Relaxed structures from a DFT study of Cl on S's site in free-standing monolayer GeS (puckered)

They can include metastable forms and reference structures, such as a clean host or a free molecule. Learned potentials proposed many of the starting structures, and made any amorphous part.

A slab (ClGe50S49, charge -1), relaxed in r2SCAN+rVV10:
100
Lattice="17.6653 0 0 0 23.0312 0 0 0 19" pbc="T T F"
Ge 3.594 22.82 7.333
Ge 3.511 4.617 7.503
Ge 3.522 13.771 7.513
Ge 7.076 13.771 7.536
Ge 3.534 18.394 7.503
Ge 7.099 18.352 7.521
Ge 7.099 22.904 7.499
S 1.755 3.008 7.581
Ge 7.059 4.54 7.571
Ge 3.504 9.134 7.555
Ge 10.613 9.123 7.603
Ge 14.143 9.121 7.64
Ge 17.637 9.123 7.605
Ge 7.06 9.152 7.574
Ge 10.62 13.765 7.575
Ge 14.133 13.771 7.599
Ge 17.65 13.775 7.559
Ge 10.628 18.386 7.6
Ge 17.619 18.425 7.563
S 1.759 21.303 7.606
Ge 0.182 0.157 7.655
Ge 17.502 4.393 7.731
Ge 10.64 4.516 7.698
Ge 14.159 18.437 7.658
S 5.379 21.233 7.716
Ge 10.649 22.968 7.713
S 5.26 2.965 7.774
S 1.754 12.166 7.841
S 5.297 12.167 7.821
S 8.872 16.742 7.837
S 1.741 16.804 7.798
S 5.306 16.76 7.79
S 8.827 2.94 7.922
Ge 14.278 4.264 7.892
S 1.741 7.527 7.894
S 8.825 7.541 7.901
S 12.375 7.513 7.939
S 5.289 7.557 7.876
S 12.376 12.15 7.895
S 8.844 12.161 7.855
S 15.894 12.16 7.888
S 12.403 16.795 7.895
S 15.884 16.776 7.894
S 8.881 21.333 7.892
Ge 14.227 0.11 7.988
S 15.892 7.52 7.975
S 12.445 21.424 8.072
S 12.338 2.872 8.161
S 16.05 21.686 8.375
S 15.988 2.683 8.576
S 3.459 0.503 9.587
Ge 1.328 1.668 9.597
S 6.945 0.599 9.78
S 3.507 5.204 9.849
S 3.527 9.877 9.843
S 0.014 14.484 9.847
S 3.528 14.49 9.796
S 7.061 14.47 9.826
S 7.066 19.007 9.822
S 3.525 19.085 9.789
S 7.027 5.231 9.876
S 0.008 9.875 9.89
S 7.054 9.88 9.862
S 10.591 9.859 9.89
S 14.133 9.866 9.925
S 10.611 14.467 9.866
S 14.14 14.468 9.895
S 10.593 19.018 9.907
S 0.052 19.074 9.854
Ge 1.769 20.794 9.926
S 10.437 0.586 10.019
Ge 5.099 2.16 10.037
S 0.042 5.235 9.995
S 10.562 5.275 9.973
S 14.161 19.051 9.967
Ge 5.307 20.658 10.043
S 14.128 5.276 10.066
Ge 1.773 11.489 10.146
Ge 5.284 11.49 10.125
Ge 1.772 16.118 10.099
Ge 5.295 16.096 10.089
Ge 8.835 16.075 10.135
Ge 8.668 2.196 10.204
Ge 1.793 6.836 10.21
Ge 5.248 6.813 10.175
Ge 8.77 6.857 10.205
Ge 8.826 11.478 10.156
Ge 12.359 11.469 10.195
Ge 15.907 11.477 10.189
Ge 12.376 16.081 10.186
Ge 15.912 16.086 10.179
Ge 8.815 20.616 10.181
S 13.884 0.636 10.329
Ge 15.949 6.842 10.289
Ge 12.346 6.878 10.253
Ge 12.371 20.62 10.312
Ge 12.128 2.217 10.465
Ge 15.971 20.612 10.498
Ge 15.525 2.264 11.009
Cl 16.943 0.599 11.667

A slab (ClGe50S49, charge -1), relaxed in rev-vdW-DF2:
100
Lattice="18.3517 0 0 0 21.881 0 0 0 19" pbc="T T F"
Ge 3.708 21.763 7.338
Ge 3.659 13.152 7.435
S 1.821 2.793 7.526
Ge 3.64 4.421 7.472
Ge 7.33 4.352 7.521
Ge 3.642 8.731 7.469
Ge 7.34 8.747 7.488
Ge 11.029 8.714 7.524
Ge 18.329 8.736 7.533
Ge 11.031 13.141 7.501
Ge 7.351 13.154 7.457
Ge 14.677 13.153 7.543
Ge 18.335 13.16 7.499
Ge 3.665 17.548 7.472
Ge 7.363 17.504 7.47
Ge 18.298 17.563 7.533
S 1.839 20.156 7.48
Ge 7.373 21.856 7.496
Ge 0.166 0.162 7.641
Ge 11.062 4.36 7.647
Ge 14.695 8.736 7.574
Ge 11.037 17.54 7.555
Ge 14.705 17.569 7.62
S 5.57 20.161 7.64
S 5.471 2.737 7.685
Ge 18.225 4.223 7.691
S 5.498 7.122 7.732
S 1.82 11.515 7.696
S 5.504 11.513 7.658
S 9.19 11.503 7.696
S 1.805 15.922 7.682
S 5.512 15.872 7.664
S 9.211 15.865 7.709
Ge 11.079 21.876 7.663
S 9.19 2.737 7.813
Ge 14.86 4.12 7.849
S 1.804 7.093 7.762
S 9.173 7.096 7.76
S 12.87 7.077 7.805
S 16.511 7.113 7.85
S 12.853 11.492 7.759
S 16.508 11.51 7.754
S 12.879 15.913 7.777
S 16.491 15.87 7.784
S 9.217 20.237 7.789
Ge 14.822 0.113 7.92
S 12.863 2.693 8.038
S 12.921 20.282 7.962
S 16.669 20.473 8.282
S 16.634 2.482 8.517
S 3.599 0.418 9.673
Ge 1.402 1.599 9.662
S 7.257 0.532 9.843
S 3.646 4.899 9.849
S 3.672 9.342 9.808
S 7.329 9.342 9.827
S 3.669 13.706 9.78
S 7.334 13.684 9.809
S 7.33 18.013 9.83
S 3.659 18.073 9.824
Ge 1.817 19.832 9.848
S 7.297 4.915 9.872
S 0.016 9.345 9.875
S 10.997 9.311 9.866
S 14.681 9.334 9.917
S 0.018 13.702 9.852
S 11.014 13.689 9.852
S 14.679 13.685 9.902
S 0.056 18.022 9.889
S 10.981 18.006 9.921
S 10.898 0.515 10.024
Ge 5.332 2.124 10.017
S 0.051 4.958 10.003
S 10.978 4.974 9.977
Ge 5.494 10.987 10.019
Ge 5.499 15.346 10.015
Ge 1.844 15.369 10.04
S 14.682 17.999 9.995
Ge 5.492 19.683 10.017
S 14.689 5.003 10.079
Ge 5.452 6.538 10.094
Ge 1.864 6.575 10.138
Ge 9.112 6.58 10.123
Ge 1.852 10.988 10.057
Ge 9.166 10.97 10.054
Ge 12.831 10.96 10.114
Ge 16.528 10.975 10.111
Ge 9.171 15.326 10.062
Ge 12.849 15.332 10.128
Ge 16.527 15.331 10.126
Ge 9.148 19.648 10.133
Ge 9.062 2.167 10.16
Ge 12.83 6.623 10.176
Ge 16.583 6.603 10.221
S 14.479 0.525 10.305
Ge 12.841 19.629 10.27
Ge 12.675 2.158 10.395
Ge 16.575 19.569 10.496
Ge 16.167 2.194 10.957
Cl 17.662 0.531 11.662
